Relaxed structures from a DFT study of gaseous AlCl(NMe3); name: chloro(trimethylamine)aluminium

They can include metastable forms and fragments. An ion may have rearranged or come apart. Learned potentials proposed many of the starting structures.

The neutral form of AlCl(NMe3) (1 Al, 3 C, 1 Cl, 9 H and 1 N atoms, singlet), relaxed in ωB97X-D3(BJ):
15
pbc="F F F"
Al -0.608 -1.371 -1.831
Cl -2.577 -0.377 -1.829
C -0.801 -0.382 1.055
N 0.066 -0.13 -0.104
C 1.442 -0.565 0.18
C 0.045 1.29 -0.483
H -0.829 -1.464 1.261
H -0.424 0.14 1.953
H -1.819 -0.042 0.828
H 1.447 -1.638 0.419
H 1.869 0.001 1.028
H 2.067 -0.412 -0.711
H -0.99 1.598 -0.678
H 0.479 1.92 0.314
H 0.632 1.43 -1.404

The cation of AlCl(NMe3) (1 Al, 3 C, 1 Cl, 9 H and 1 N atoms, charge +1, doublet), relaxed in ωB97X-D3(BJ):
15
pbc="F F F"
Al -0.7 -1.188 -1.657
Cl -2.618 -0.533 -2.044
C -0.798 -0.384 1.073
N 0.06 -0.154 -0.13
C 1.459 -0.592 0.156
C 0.048 1.299 -0.486
H -0.804 -1.455 1.324
H -0.389 0.18 1.925
H -1.822 -0.046 0.865
H 1.467 -1.66 0.415
H 1.86 -0.011 1
H 2.088 -0.427 -0.729
H -0.983 1.623 -0.678
H 0.469 1.882 0.348
H 0.662 1.465 -1.383
